Relaxed structures from a DFT study of the reaction SiHCl3* → SiCl3* + H* on Si-terminated C54-TiSi2(111) precovered with 8.8 Si per nm²

They can include metastable forms and reference structures, such as a clean host or a free molecule. Learned potentials proposed many of the starting structures, and made any amorphous part.

A slab (Si60Ti24), relaxed in rev-vdW-DF2 with the first 30 atoms held:
84
Lattice="11.8869 0 0 -3.2621 11.4608 0 0 0 27.5" pbc="T T F"
Si 0.07 2.651 6
Si 6.014 2.651 6
Si 2.945 6.471 6
Si 8.889 6.471 6
Si -0.123 10.292 6
Si 5.82 10.292 6
Si 3.042 1.896 6.934
Si 8.986 1.896 6.934
Si -0.026 5.716 6.934
Si 5.917 5.716 6.934
Si 2.849 9.536 6.934
Si 8.792 9.536 6.934
Ti 5.072 0.384 7.256
Ti 11.016 0.384 7.256
Ti 2.004 4.204 7.256
Ti 7.947 4.204 7.256
Ti -1.065 8.024 7.256
Ti 4.879 8.024 7.256
Ti -0.968 3.448 8.19
Ti 4.975 3.448 8.19
Ti 1.907 7.269 8.19
Ti 7.85 7.269 8.19
Ti -1.162 11.089 8.19
Ti 4.782 11.089 8.19
Si 1.062 1.936 8.512
Si 7.005 1.936 8.512
Si 3.937 5.757 8.512
Si 9.88 5.757 8.512
Si 0.868 9.577 8.512
Si 6.812 9.577 8.512
Si 4.016 1.184 9.427
Si 9.959 1.184 9.427
Si 0.948 5.004 9.428
Si 6.891 5.004 9.427
Si -2.121 8.824 9.427
Si 3.822 8.824 9.428
Si 2.914 3.441 9.701
Si 8.858 3.443 9.702
Si -0.154 7.261 9.702
Si 5.789 7.262 9.703
Si 2.721 11.082 9.702
Si 8.664 11.083 9.701
Si -0.041 2.655 10.684
Si 5.905 2.655 10.683
Si 2.835 6.474 10.684
Si 8.778 6.475 10.686
Si -0.233 10.297 10.682
Si 5.71 10.294 10.684
Ti 2.024 1.162 10.992
Ti 7.967 1.158 10.99
Ti -1.046 4.98 10.99
Ti 4.898 4.979 10.989
Ti 1.829 8.799 10.99
Ti 7.774 8.801 10.99
Ti 4.933 0.386 11.931
Ti 10.875 0.385 11.932
Ti 1.864 4.205 11.931
Ti 7.807 4.206 11.933
Ti -1.203 8.029 11.93
Ti 4.737 8.025 11.933
Si 3.926 2.743 12.171
Si 9.865 2.742 12.174
Si 0.853 6.561 12.171
Si 6.797 6.563 12.173
Si -2.213 10.384 12.17
Si 3.729 10.382 12.172
Si 0.955 1.893 13.201
Si 6.902 1.898 13.199
Si 3.833 5.716 13.2
Si 9.777 5.717 13.198
Si 0.764 9.539 13.2
Si 6.706 9.533 13.2
Si 2.867 0.426 13.569
Si 8.807 0.421 13.566
Si -0.203 4.243 13.567
Si 5.738 4.244 13.57
Si 2.67 8.062 13.567
Si 8.616 8.061 13.566
Si 4.804 1.963 14.343
Si 10.743 1.961 14.342
Si 1.733 5.781 14.338
Si 7.68 5.783 14.344
Si -1.336 9.604 14.339
Si 4.607 9.601 14.342
